Relaxed structures: P21/c SrNb2O6(010) on P42/mnm MgF2(100)

1 cell of SrNb2O6(010) on 6 of MgF2(100), with [100] along [01-2]; the film is strained by +2.2% and −3.7% in the plane and +0.8% along its normal. The learned potential PET-MAD placed the film on the substrate, for up to three pairs of terminations. DFT then relaxed up to 6 Å on each side of the interface, with the rest of the substrate held and the rest of the film rigid, and the same atoms of each slab alone.

The interface (96 F, 48 Mg, 28 Nb, 84 O and 14 Sr atoms), relaxed in r2SCAN+rVV10:
270
Lattice="6.0533 4.5863 0 -6.0533 9.1727 0 0 0 51.2" pbc="T T F"
F -0.001 1.638 6.59
F -3.028 6.224 6.59
F -0.001 6.224 6.59
F 3.026 6.224 6.59
F -3.028 10.811 6.59
F -0.001 10.811 6.59
Mg 1.513 2.237 7.572
Mg -1.514 6.823 7.572
Mg 1.513 6.823 7.572
Mg 4.539 6.823 7.572
Mg -1.514 11.409 7.572
Mg 1.513 11.409 7.572
F 0 3.308 8.419
F 3.026 3.308 8.419
F -3.027 7.894 8.419
F 0 7.894 8.419
F 3.026 7.894 8.419
F 0 12.48 8.419
F -1.514 5.539 9.031
F 1.513 5.539 9.031
F 4.539 5.539 9.031
F -4.541 10.125 9.031
F -1.514 10.125 9.031
F 1.513 10.126 9.031
Mg -0.001 0.003 9.91
Mg -3.028 4.589 9.91
Mg -0.001 4.589 9.91
Mg 3.026 4.589 9.91
Mg -3.028 9.176 9.91
Mg -0.001 9.176 9.91
F -1.514 3.659 10.798
F 1.513 3.659 10.798
F 4.54 3.659 10.798
F -4.54 8.246 10.798
F -1.514 8.246 10.798
F 1.513 8.246 10.798
F 0 1.375 11.319
F -3.027 5.961 11.319
F 0 5.961 11.319
F 3.027 5.961 11.319
F -3.027 10.547 11.319
F 0 10.547 11.319
Mg -1.513 2.293 12.219
Mg 1.513 2.293 12.219
Mg -4.54 6.879 12.219
Mg -1.513 6.879 12.219
Mg 1.513 6.88 12.219
Mg -1.513 11.466 12.219
F 0 3.198 13.124
F 3.027 3.198 13.124
F -3.027 7.784 13.124
F 0 7.784 13.124
F 3.027 7.784 13.124
F 0 12.371 13.124
F -1.513 5.491 13.608
F 1.513 5.491 13.608
F 4.54 5.491 13.608
F -4.54 10.077 13.608
F -1.513 10.078 13.608
F 1.513 10.077 13.608
Mg 0 0 14.513
Mg -3.027 4.586 14.513
Mg 0 4.586 14.513
Mg 3.027 4.586 14.513
Mg -3.027 9.173 14.513
Mg 0 9.173 14.513
F -1.513 3.681 15.417
F 1.513 3.682 15.417
F 4.54 3.682 15.417
F -4.54 8.268 15.417
F -1.513 8.268 15.417
F 1.513 8.268 15.417
F 0 1.388 15.901
F -3.027 5.975 15.901
F 0 5.975 15.901
F 3.027 5.975 15.901
F -3.027 10.561 15.901
F 0 10.561 15.901
Mg -1.513 2.293 16.806
Mg 1.513 2.293 16.806
Mg -4.54 6.879 16.806
Mg -1.513 6.879 16.806
Mg 1.513 6.88 16.806
Mg -1.513 11.466 16.806
F 0 3.198 17.71
F 3.027 3.198 17.71
F -3.027 7.784 17.71
F 0 7.784 17.71
F 3.027 7.784 17.71
F 0 12.371 17.71
F -1.513 5.491 18.194
F 1.513 5.491 18.194
F 4.54 5.491 18.194
F -4.54 10.077 18.194
F -1.513 10.078 18.194
F 1.513 10.077 18.194
Mg 0 0 19.099
Mg -3.027 4.586 19.099
Mg 0 4.586 19.099
Mg 3.027 4.586 19.099
Mg -3.027 9.173 19.099
Mg 0 9.173 19.099
F -1.506 3.682 19.971
F 1.515 3.687 19.993
F 4.542 3.671 20.01
F -1.534 8.229 20.006
F -4.527 8.251 20.016
F 1.503 8.255 20.009
F 0.017 1.417 20.477
F -0.013 5.925 20.536
F 3.008 5.988 20.474
F -3.005 10.544 20.524
F -0.005 10.537 20.519
F -3.049 5.933 20.556
Mg -1.515 2.317 21.355
Mg 1.516 2.357 21.391
Mg -1.543 6.816 21.422
Mg -1.494 11.453 21.442
Mg 1.508 11.46 21.444
Mg 1.519 6.884 21.453
F -0.091 7.753 22.249
F 3.089 7.87 22.229
F -0.036 3.231 22.347
F 3.047 3.197 22.301
F 0.026 12.423 22.256
F -3.007 7.783 22.421
F 4.495 5.51 22.695
F -4.533 10.131 22.726
F 1.528 5.462 22.813
F -1.438 10.024 22.943
F 1.402 10.113 22.872
F -1.545 5.499 23
Mg 0 0.09 23.603
Mg 3.094 4.62 23.713
Mg 0.005 8.937 23.749
Mg -3.099 9.308 23.698
Mg 0.004 4.563 23.811
Mg 2.92 9.146 23.756
F 1.514 7.956 24.223
F 4.66 3.622 24.426
F 1.65 3.59 24.572
F -4.61 8.487 24.7
F -0.211 1.609 24.796
O -1.945 3.784 25.276
F -2.741 10.323 25.274
O 0.423 5.66 25.413
O -0.99 8.245 25.438
O -3.776 5.844 25.512
O 3.196 5.534 25.608
Nb 4.627 6.558 26.381
Sr -0.963 11.63 26.439
Nb 1.659 4.364 26.574
Nb -0.038 7.093 26.559
Nb -2.978 4.747 26.691
O 1.537 8.079 26.79
O 0.258 3.186 26.87
Sr -3.401 8.623 26.874
O 5.286 5.072 27.335
O -1.531 5.92 27.261
O 2.958 3.265 27.394
O 3.875 7.509 27.788
O 1.248 5.563 27.898
O 0.76 12.112 28.13
O -1.836 10.145 28.164
O -4.514 10.249 28.546
O -0.24 7.837 28.562
O 2.414 9.739 28.633
Nb 2.822 2.292 29.208
Sr -0.531 4.271 29.189
Nb 5.92 4.671 29.245
O -2.846 7.801 29.231
Nb -4.319 6.645 29.543
Sr 2.073 7.233 29.549
O 4.432 3.562 29.588
Nb -1.24 9.003 29.59
O -0.635 1.651 30.158
O 1.727 3.476 30.171
O 0.116 10.198 30.201
O -5.191 8.353 30.601
O -2.614 10.352 30.632
O -2.155 3.769 30.979
O 0.417 5.755 30.971
O 3.124 5.632 31.384
O -3.67 6.239 31.422
O -1.282 8.072 31.409
Nb 1.807 4.446 32.013
O 1.396 8.166 32
Sr -0.916 11.732 31.994
Nb -1.274 2.083 32.06
Nb 2.899 9.257 32.342
O 0.227 3.168 32.403
Nb -0.184 6.897 32.388
Sr -3.516 8.785 32.411
O 2.9 3.268 32.993
O 5.292 5.101 32.979
O -1.504 5.709 33.019
O 1.203 5.584 33.43
O 3.776 7.574 33.422
O -1.823 10.172 33.788
O 0.75 12.16 33.795
O -0.124 7.854 34.226
O 2.262 9.688 34.237
O -4.531 10.296 34.198
Nb 2.842 2.31 34.83
Sr -0.491 4.196 34.807
O -2.797 7.755 34.814
Nb 5.926 4.67 34.876
O 4.423 3.583 35.22
Nb -4.298 6.672 35.157
Sr 2.111 7.143 35.223
Nb -1.215 9.035 35.204
O -0.644 1.653 35.795
O 1.745 3.486 35.808
O 0.098 10.22 35.836
O -5.179 8.356 36.238
O -2.608 10.343 36.246
O -2.155 3.769 36.609
O 0.417 5.755 36.602
O 3.124 5.632 37.014
O -1.282 8.072 37.039
O -3.67 6.239 37.052
Nb 1.807 4.446 37.643
O 1.396 8.166 37.63
Sr -0.916 11.732 37.624
Nb -1.274 2.083 37.69
O 0.227 3.168 38.033
Nb -0.184 6.897 38.017
Sr -3.516 8.785 38.041
Nb 2.899 9.257 37.972
O 2.9 3.268 38.623
O 5.292 5.101 38.609
O -1.504 5.709 38.649
O 1.203 5.584 39.06
O 3.776 7.574 39.052
O -1.837 10.146 39.443
O 0.791 12.161 39.443
O 1.511 1.153 39.837
O -0.115 7.852 39.873
O 2.242 9.699 39.856
Nb 2.86 2.335 40.467
Sr -0.457 4.123 40.483
Nb 5.931 4.714 40.486
O -2.819 7.794 40.638
O 4.47 3.545 40.823
Nb -4.344 6.616 40.843
Sr 2.18 7.004 40.804
Nb -1.223 8.994 40.867
O -0.787 1.646 41.372
O 1.856 3.63 41.366
O 0.042 10.304 41.449
O -5.213 8.431 41.876
O -2.645 10.404 41.922
O -2.397 3.959 42.085
O 0.285 5.941 42.114
O 3.106 5.669 42.775
O -3.871 6.298 42.811
O -1.2 8.28 42.788
Sr -0.991 11.917 43.131
O 0.169 3.244 43.26
Nb -1.26 1.944 43.394
Nb 1.781 4.307 43.385
Sr -3.482 8.686 43.421
Nb -0.121 6.823 43.637
Nb 2.998 9.199 43.625
O 1.293 8.311 43.823
O 5.605 5.111 44.128
O 2.891 3.158 44.174
O -1.734 6.024 44.335
O 1.038 5.587 44.617
O 3.88 7.744 44.599

The strained slab of P21/c SrNb2O6(010) alone (28 Nb, 84 O and 14 Sr atoms), relaxed in r2SCAN+rVV10:
126
Lattice="6.0533 4.5863 0 -6.0533 9.1727 0 0 0 33.6" pbc="T T F"
O -2.267 3.597 7.202
O 0.567 5.745 7.189
O 3.345 5.313 7.46
O -3.992 6.217 7.711
O -1.258 8.188 7.657
O 0.329 3.009 7.948
Nb 1.735 4.513 8.15
Nb -1.382 2.146 8.16
Nb -3.168 4.801 8.436
Nb -0.153 7.027 8.44
Sr -0.955 11.804 8.373
O 1.468 8.067 8.568
Sr -3.442 8.593 8.69
O 2.81 3.074 9.037
O 5.451 5.052 9.021
O -1.492 5.675 9.054
O 1.316 5.387 9.678
O 4.026 7.413 9.698
O -1.802 10.12 9.9
O 0.757 12.103 9.941
O -4.495 10.219 10.355
O -0.232 7.715 10.457
O 2.39 9.693 10.452
Nb 2.835 2.342 10.945
Sr -0.555 4.326 11.016
Nb 5.949 4.721 10.966
O -2.853 7.788 10.985
O 4.405 3.576 11.201
Nb -4.326 6.627 11.336
Sr 2.101 7.179 11.324
Nb -1.247 8.997 11.358
O 1.729 3.48 11.949
O -0.637 1.645 11.954
O 0.104 10.184 11.98
O -5.231 8.343 12.367
O -2.602 10.359 12.368
O -2.163 3.766 12.763
O 0.409 5.753 12.755
O 3.116 5.629 13.168
O -3.677 6.236 13.205
O -1.289 8.069 13.193
Nb -1.281 2.08 13.844
Nb 1.799 4.444 13.797
O 1.388 8.163 13.783
Sr -0.924 11.729 13.777
Nb 2.892 9.254 14.125
O 0.22 3.166 14.186
Nb -0.192 6.894 14.171
Sr -3.523 8.782 14.194
O 2.893 3.265 14.776
O 5.284 5.099 14.763
O -1.511 5.706 14.803
O 1.196 5.582 15.213
O 3.769 7.571 15.205
O -1.831 10.169 15.572
O 0.743 12.157 15.578
O -0.132 7.852 16.009
O 2.255 9.685 16.02
O -4.538 10.293 15.982
Nb 2.834 2.307 16.613
Sr -0.498 4.193 16.59
O -2.805 7.752 16.597
Nb 5.918 4.667 16.66
Nb -4.306 6.669 16.94
O 4.415 3.581 17.003
Sr 2.104 7.14 17.006
Nb -1.223 9.032 16.988
O -0.652 1.65 17.578
O 1.738 3.483 17.591
O 0.091 10.217 17.619
O -5.187 8.353 18.021
O -2.616 10.34 18.029
O -2.163 3.766 18.393
O 0.409 5.753 18.385
O 3.116 5.629 18.798
O -3.677 6.236 18.835
O -1.289 8.069 18.823
Nb 1.799 4.444 19.427
O 1.388 8.163 19.413
Sr -0.924 11.729 19.407
Nb -1.281 2.08 19.474
O 0.22 3.166 19.816
Nb -0.192 6.894 19.801
Sr -3.523 8.782 19.824
Nb 2.892 9.254 19.755
O 2.893 3.265 20.406
O 5.284 5.099 20.393
O -1.511 5.706 20.433
O 1.196 5.582 20.843
O 3.769 7.571 20.835
O -1.844 10.143 21.226
O 0.784 12.158 21.226
O 1.504 1.15 21.62
O 2.235 9.696 21.639
O -0.122 7.849 21.657
Nb 2.853 2.332 22.25
Sr -0.464 4.12 22.267
Nb 5.924 4.711 22.27
O -2.826 7.791 22.421
O 4.462 3.542 22.606
Nb -4.351 6.613 22.627
Sr 2.172 7.002 22.587
Nb -1.23 8.991 22.65
O 1.849 3.627 23.149
O -0.795 1.643 23.155
O 0.035 10.301 23.232
O -5.22 8.428 23.659
O -2.653 10.401 23.706
O -2.404 3.956 23.868
O 0.278 5.938 23.897
O 3.099 5.666 24.558
O -3.878 6.295 24.595
O -1.208 8.277 24.571
Sr -0.999 11.914 24.914
O 0.161 3.241 25.043
Nb -1.267 1.941 25.177
Nb 1.773 4.304 25.169
Sr -3.49 8.684 25.204
Nb -0.128 6.82 25.42
Nb 2.991 9.196 25.408
O 1.286 8.308 25.607
O 5.598 5.108 25.911
O 2.883 3.155 25.957
O -1.741 6.021 26.119
O 1.031 5.584 26.401
O 3.873 7.741 26.382
